Relaxed surfaces of MnCoAl2 (P4/mmm)

Miller indices refer to the conventional cell with roughly a = 2.9 Å, c = 6.0 Å. A slab's termination, or an adsorbate's site, needn't be the most stable one. Unless it was free, the lattice is the bulk crystal's, which may come from another functional.

A (001) slab with Al2Co beyond the crystal's formula (Al4Co2Mn, net moment 2 μB), relaxed in r2SCAN:
7
Lattice="2.8009 0 0 0 2.8009 0 0 0 23.4608" pbc="T T F"
Al 1.4 1.4 7.153
Co 0 0 8.447
Al 1.4 1.4 9.951
Mn 0 0 11.73
Al 1.4 1.4 13.509
Co 0 0 15.013
Al 1.4 1.4 16.308

A (001) slab with CoMn beyond the crystal's formula (Al6Co4Mn4, net moment 16.4 μB), relaxed in r2SCAN:
14
Lattice="3.961 0 0 0 3.961 0 0 0 23.4608" pbc="T T F"
Mn 1.981 0 7.082
Al 0 1.981 7.203
Co 0 0 8.536
Co 1.981 1.981 8.536
Al 1.981 0 9.978
Al 0 1.981 10.01
Mn 0 0 11.73
Mn 1.981 1.981 11.73
Al 1.981 0 13.483
Al 0 1.981 13.451
Co 0 0 14.925
Co 1.981 1.981 14.925
Al 0 1.981 16.258
Mn 1.981 0 16.379

A (001) slab with Al2Mn4 beyond the crystal's formula (Al6Co2Mn6, net moment 19.8 μB), relaxed in r2SCAN:
14
Lattice="3.961 0 0 0 3.961 0 0 0 24.0604" pbc="T T F"
Mn 1.981 0 6.994
Al 0 1.981 7.176
Mn 0 0 8.838
Mn 1.981 1.981 8.838
Al 1.981 0 10.599
Al 0 1.981 10.613
Co 0 0 12.03
Co 1.981 1.981 12.03
Al 0 1.981 13.448
Al 1.981 0 13.461
Mn 0 0 15.223
Mn 1.981 1.981 15.223
Al 0 1.981 16.884
Mn 1.981 0 17.067
